Relaxed structures from a DFT study of the aqueous equilibrium [ZrCl4(H2O)2] + Cl⁻ ⇌ [ZrCl5(H2O)]⁻ + H2O

They can include metastable forms and fragments. Learned potentials proposed many of the starting structures.

A dissolved species (5 Cl, 2 H, 1 O and 1 Zr atoms, charge -1, singlet), relaxed in B3LYP-D4 in a continuum of water:
9
pbc="F F F"
Zr -0.482 0.52 -0.105
Cl -1.957 2.398 -0.526
Cl 1.499 1.75 -0.959
Cl -0.703 -0.616 -2.288
Cl 0.172 1.096 2.205
Cl -2.327 -0.881 0.784
O 0.926 -1.242 0.294
H 1.294 -1.789 -0.42
H 1.579 -1.236 1.014

A dissolved species with 12 outer waters (5 Cl, 26 H, 13 O and 1 Zr atoms, charge -1, singlet), relaxed in B3LYP-D4 in a continuum of water:
45
pbc="F F F"
Zr -2.267 -1.078 0.841
Cl -3.331 1.105 1.46
Cl -0.968 -3.122 0.199
Cl -1.538 -1.371 3.205
Cl -4.318 -2.359 1.207
Cl -2.839 -0.639 -1.538
O -0.428 -0.011 0.48
H 0.453 -0.238 0.905
H -0.354 0.946 0.141
O 1.742 1.782 6.196
H 1.408 1.497 5.314
H 2.687 1.57 6.18
O -0.57 2.945 2.371
H -0.296 2.872 1.429
H -1.468 2.57 2.368
O -0.072 0.165 -3.189
H -0.878 0.22 -2.646
H 0.513 0.889 -2.87
O -1.967 -4.142 -2.892
H -1.872 -3.769 -1.999
H -1.052 -4.115 -3.257
O 1.881 -0.397 1.68
H 2.02 -1.302 1.999
H 1.625 0.133 2.48
O 0.759 0.993 3.724
H 0.312 1.741 3.246
H 0.054 0.326 3.823
O -2.694 3.005 -1.203
H -2.938 2.614 -2.057
H -3.096 2.414 -0.539
O 1.79 1.929 -2.104
H 2.402 2.532 -2.552
H 2.344 1.23 -1.659
O 0.657 -3.954 -3.857
H 0.954 -3.262 -3.216
H 1.185 -4.737 -3.643
O 3.022 -0.141 -0.885
H 2.735 -0.124 0.052
H 2.465 -0.849 -1.285
O 1.213 -1.949 -2.043
H 0.638 -2.23 -1.308
H 0.715 -1.207 -2.477
O -0.17 2.43 -0.316
H -1.006 2.69 -0.772
H 0.549 2.399 -0.993

A dissolved species with 12 outer waters (5 Cl, 26 H, 13 O and 1 Zr atoms, charge -1, singlet), relaxed in B3LYP-D4 in a continuum of water:
45
pbc="F F F"
Zr -2.097 -0.121 2.012
Cl -2.942 2.107 1.275
Cl -1.024 -2.298 2.597
Cl -1.131 0.904 4.065
Cl -4.183 -0.663 3.182
Cl -2.953 -1.168 -0.091
O -0.27 0.403 0.983
H 0.231 -0.159 0.299
H 0.202 1.293 1.024
O 3.641 -1.394 -0.515
H 3.47 -2.352 -0.329
H 4.158 -1.384 -1.335
O 0.551 3.857 -1.328
H 1.2 3.626 -2.011
H -0.271 3.354 -1.57
O 1.522 4.939 5.006
H 1.425 5.903 4.98
H 0.882 4.606 4.331
O -1.261 -2.404 -4.129
H -1.142 -1.565 -3.621
H -0.455 -2.496 -4.658
O -0.26 3.969 3.138
H -0.715 3.193 3.51
H 0.224 3.595 2.365
O 0.158 -3.491 -0.22
H -0.472 -3.831 -0.909
H -0.371 -3.295 0.575
O -1.718 2.452 -1.814
H -2.103 2.315 -0.929
H -1.45 1.55 -2.107
O 1.007 2.696 1.039
H 1.957 2.562 1.176
H 0.916 3.142 0.15
O 0.958 -0.973 -0.824
H 0.675 -1.91 -0.66
H 1.946 -0.994 -0.768
O -1.05 -0.177 -2.494
H -1.721 -0.493 -1.857
H -0.204 -0.372 -2.024
O 2.862 -3.956 0.107
H 1.887 -3.892 -0.026
H 3.154 -4.659 -0.493
O -1.449 -4.357 -2.216
H -1.403 -3.663 -2.922
H -2.384 -4.399 -1.963
